Relaxed crystal structures

TiFeRu2 (Fm-3m), relaxed in r2SCAN:
{"group": "Fm-3m", "cell": {"a": 6.042}, "sites": [["Ti", "4a", 0, 0, 0], ["Fe", "4b", 0.5, 0.5, 0.5], ["Ru", "8c", 0.25, 0.25, 0.25]]}

Ti4Fe2Ru7Al (R-3m), relaxed in r2SCAN:
{"group": "R-3m", "cell": {"a": 4.283, "c": 36.693}, "sites": [["Al", "3a", 0, 0, 0], ["Ti", "6c", 0, 0, 0.1418], ["Ti", "6c", 0, 0, 0.2867], ["Fe", "6c", 0, 0, 0.4281], ["Ru", "3b", 0, 0, 0.5], ["Ru", "6c", 0, 0, 0.072], ["Ru", "6c", 0, 0, 0.214], ["Ru", "6c", 0, 0, 0.3578]]}
